Relaxed surfaces of TlAg47S24 (Pm)

Miller indices refer to the conventional cell with roughly a = 10.2 Å, b = 14.4 Å, c = 10.2 Å, beta = 93.5°. A slab's termination, or an adsorbate's site, needn't be the most stable one. Unless it was free, the lattice is the bulk crystal's, which may come from another functional.

A (101) slab (94 Ag, 48 S and 2 Tl atoms), relaxed in r2SCAN with the first 58 atoms held:
144
Lattice="14.4204 0 0 0 14.9 0 0 0 28.0167" pbc="T T F"
Ag 4.791 1.564 11.438
Ag 9.629 1.564 11.438
Ag 0 1.418 11.494
Ag 0 8.72 11.462
Ag 7.21 3.389 12.22
Ag 2.425 7.066 12.218
Ag 7.21 7.125 12.217
Ag 11.996 7.066 12.218
Ag 2.855 10.847 12.213
Ag 11.565 10.847 12.213
Ag 2.428 14.589 12.17
Ag 11.992 14.589 12.17
Ag 2.406 3.361 12.258
Ag 12.015 3.361 12.258
Ag 7.21 10.839 12.347
Ag 7.21 14.619 12.343
Ag 0 5.169 13.04
Ag 4.804 5.184 13.018
Ag 9.617 5.184 13.018
Ag 4.969 12.821 12.963
Ag 9.452 12.821 12.963
Tl 0 11.671 13.088
S 2.664 12.775 13.731
S 11.756 12.775 13.731
S 2.407 5.213 13.793
S 7.21 5.249 13.756
S 12.013 5.213 13.793
S 7.21 12.704 13.903
S 4.817 1.437 14.147
S 9.603 1.437 14.147
S 4.824 8.874 14.114
S 9.597 8.874 14.114
S 0 1.226 14.152
S 0 8.667 14.222
Ag 2.431 8.874 14.838
Ag 11.989 8.874 14.838
Ag 2.411 1.403 14.918
Ag 12.009 1.403 14.918
Ag 7.21 1.483 14.947
Ag 7.21 8.938 14.933
Ag 0 3.133 15.618
Ag 4.774 14.399 15.637
Ag 9.646 14.399 15.637
Ag 4.819 3.298 15.661
Ag 9.602 3.298 15.661
Ag 0 6.79 15.693
Ag 4.821 7.007 15.654
Ag 9.599 7.007 15.654
Ag 4.8 10.693 15.705
Ag 9.621 10.693 15.705
Ag 0 14.323 15.749
Ag 0 10.393 15.967
Ag 2.363 12.503 16.346
Ag 12.058 12.503 16.346
Ag 2.41 5.019 16.533
Ag 7.21 5.039 16.453
Ag 12.01 5.019 16.533
Ag 7.21 12.485 16.615
S 0 1.777 7.113
S 4.808 1.723 7.171
S 9.612 1.723 7.171
S 0 9.155 7.216
S 4.804 9.15 7.186
S 9.616 9.15 7.186
Ag 2.397 1.793 7.84
Ag 12.024 1.793 7.84
Ag 7.21 1.766 7.877
Ag 2.404 9.21 7.929
Ag 7.21 9.223 7.879
Ag 12.017 9.21 7.929
Ag 0 3.534 8.711
Ag 4.813 3.503 8.741
Ag 9.607 3.503 8.741
Ag 4.81 7.336 8.728
Ag 9.61 7.336 8.728
Ag 0 11.001 8.713
Ag 4.802 10.957 8.73
Ag 9.618 10.957 8.73
Ag 4.81 14.832 8.744
Ag 9.61 14.832 8.744
Ag 0 14.863 8.658
Ag 0 7.343 8.76
Ag 2.402 5.014 9.745
Ag 12.019 5.014 9.745
Ag 7.21 5.06 9.731
Ag 7.21 12.409 9.754
Ag 2.402 12.537 9.773
Ag 12.018 12.537 9.773
S 0 12.953 10.102
S 0 5.42 10.198
S 4.807 5.425 10.18
S 9.614 5.425 10.18
S 4.818 12.89 10.152
S 9.602 12.89 10.152
S 7.21 1.515 10.719
S 2.384 1.574 10.665
S 12.036 1.574 10.665
S 2.386 8.991 10.743
S 12.034 8.991 10.743
S 7.21 9.051 10.735
Ag 4.816 8.778 11.371
Ag 9.605 8.778 11.371
S 0 4.92 17.236
S 4.829 5.157 17.199
S 9.591 5.157 17.199
S 0 12.444 17.246
S 4.776 12.567 17.22
S 9.645 12.567 17.22
S 2.406 1.417 17.687
S 12.015 1.417 17.687
S 2.382 8.941 17.708
S 12.038 8.941 17.708
S 7.21 1.607 17.808
S 7.21 8.946 17.765
Ag 4.818 1.099 18.148
Ag 9.602 1.099 18.148
Ag 0 1.092 18.206
Ag 0 8.44 18.201
Ag 4.795 8.632 18.174
Ag 9.625 8.632 18.174
Ag 2.843 3.413 18.977
Ag 11.578 3.413 18.977
Ag 2.43 6.967 19.068
Ag 11.991 6.967 19.068
Ag 2.411 14.416 19.15
Ag 12.01 14.416 19.15
Ag 7.21 7.053 19.249
Ag 2.425 10.858 19.153
Ag 7.21 10.884 19.184
Ag 11.996 10.858 19.153
Ag 7.21 14.523 19.179
Ag 7.21 3.531 19.259
Ag 4.809 12.71 20.022
Ag 9.611 12.71 20.022
Ag 0 12.703 20.055
Ag 4.882 5.262 20.269
Ag 9.539 5.262 20.269
Tl 0 3.57 20.449
S 2.507 5.168 20.599
S 11.913 5.168 20.599
S 2.404 12.644 20.735
S 12.017 12.644 20.735
S 7.21 12.709 20.724
S 7.21 5.307 20.883

A (111) slab (94 Ag, 48 S and 2 Tl atoms), relaxed in r2SCAN with the first 81 atoms held:
144
Lattice="14.9 0 0 7.2069 15.9921 0 0 0 30.4739" pbc="T T F"
S 5.747 0.63 11.828
S 13.188 0.66 11.765
S 5.36 8.643 11.792
S 12.899 8.651 11.774
S 16.473 10.987 12.431
S 9.201 2.986 12.482
S 1.639 3.244 12.537
S 9.067 11.011 12.484
Ag 9.118 13.573 12.722
Ag 9.23 5.481 12.819
Ag 16.493 5.654 12.841
Ag 16.601 13.449 12.869
Ag 11.281 0.026 13.087
Ag 7.288 7.998 13.137
Ag 11.025 7.997 13.14
Ag 7.298 15.961 13.205
Ag 14.83 15.986 13.154
Ag 14.695 7.943 13.25
Ag 18.475 7.942 13.254
Ag 5.54 2.556 13.434
Ag 5.665 10.531 13.4
Ag 11.227 15.867 13.402
Ag 13.011 2.503 13.498
Ag 12.85 10.516 13.481
S 5.54 5.026 13.816
S 12.977 5.005 13.843
S 12.845 13.028 13.812
S 20.325 12.997 13.876
S 9.165 7.332 14.525
S 16.683 15.336 14.509
S 9.182 15.306 14.571
S 16.61 7.269 14.657
Ag 1.911 1.842 14.765
Ag 16.493 9.696 14.779
Ag 9.23 9.822 14.9
Ag 9.394 1.804 14.953
Ag 18.467 11.926 15.017
Ag 3.721 4.316 15.24
Ag 14.915 4.323 15.167
Ag 7.407 4.358 15.204
Ag 11.116 4.352 15.209
Ag 7.348 12.313 15.207
Ag 14.724 12.33 15.162
Ag 11.052 12.313 15.251
Ag 5.476 6.824 15.586
Ag 12.931 6.818 15.598
Ag 12.996 14.812 15.602
Ag 20.594 14.826 15.573
S 5.639 1.332 15.872
S 13.118 1.302 15.936
S 5.54 9.33 15.879
S 12.977 9.321 15.912
S 16.539 11.442 16.468
S 1.86 3.631 16.613
S 9.266 3.687 16.599
S 9.201 11.647 16.635
Ag 9.375 6.166 16.957
Ag 9.245 14.144 16.996
Tl 17.642 14.123 17.04
Ag 16.829 6.097 17.103
Ag 3.845 0.659 17.331
Ag 7.518 0.717 17.262
Ag 15.041 0.693 17.304
Ag 7.407 8.666 17.269
Ag 11.116 8.666 17.277
Ag 14.915 8.716 17.274
Ag 18.621 8.664 17.324
Ag 11.26 1.084 17.485
Ag 5.643 3.164 17.623
Ag 13.358 3.217 17.561
Ag 5.54 11.174 17.566
Ag 13.011 11.158 17.647
S 5.692 5.662 18.008
S 13.053 5.654 18.027
S 13.188 13.663 17.999
S 20.647 13.633 18.062
S 9.266 7.998 18.665
S 16.76 8.022 18.718
S 9.201 15.989 18.716
S 9.332 0.255 18.772
Ag 16.811 10.584 18.956
S 12.841 8.538 7.436
S 5.355 8.519 7.458
Ag 12.823 6.205 8.013
Ag 5.374 6.19 8.067
Ag 7.328 7.983 8.834
Ag 10.864 7.981 8.796
Ag 14.793 7.959 8.829
Ag 18.291 7.951 8.829
Ag 12.821 10.029 9.408
Ag 5.339 10.051 9.39
S 12.812 4.444 9.59
S 5.425 4.437 9.655
S 12.747 12.471 9.712
S 20.234 12.476 9.763
Ag 12.982 2.127 9.963
S 9.11 6.941 10.044
Ag 5.398 2.14 10.101
S 16.54 6.862 10.05
Ag 14.803 4.043 11.039
Ag 16.578 9.027 11.041
Ag 9.136 9.116 11.005
Ag 10.924 3.848 11.05
Ag 7.427 3.914 11.094
Ag 3.465 4.007 11.14
Ag 7.192 11.749 11.128
Ag 14.566 11.738 11.136
Ag 10.966 11.725 11.158
Ag 18.425 11.695 11.166
Ag 5.536 6.221 11.385
Ag 12.779 6.186 11.427
Ag 12.752 14.22 11.376
Ag 20.26 14.188 11.499
Ag 1.983 2.459 19.001
Ag 9.507 10.438 19.026
Ag 9.299 2.603 19.305
Ag 3.766 4.951 19.301
Ag 15.007 4.977 19.319
Ag 7.584 5.064 19.384
Ag 11.142 5.059 19.376
Ag 5.649 7.635 19.445
Ag 13.113 7.634 19.423
Ag 11.424 12.749 19.414
Ag 14.858 12.666 19.433
Ag 7.383 12.417 19.475
Ag 18.971 12.683 19.579
S 5.572 9.894 20.292
S 13.192 9.865 20.299
Ag 9.274 14.294 20.297
Ag 16.78 14.549 20.334
S 1.939 4.203 20.703
S 16.897 12.264 20.849
S 9.367 4.42 20.879
S 9.511 12.044 20.905
Ag 16.857 6.629 21.078
Ag 9.349 6.84 21.17
Ag 11.219 9.191 21.45
Ag 7.551 9.263 21.46
Ag 14.91 8.753 21.564
Ag 18.787 8.758 21.584
Ag 16.844 10.517 22.44
S 9.373 8.597 22.867
S 16.844 8.182 22.998
Tl 9.609 11.19 23.752
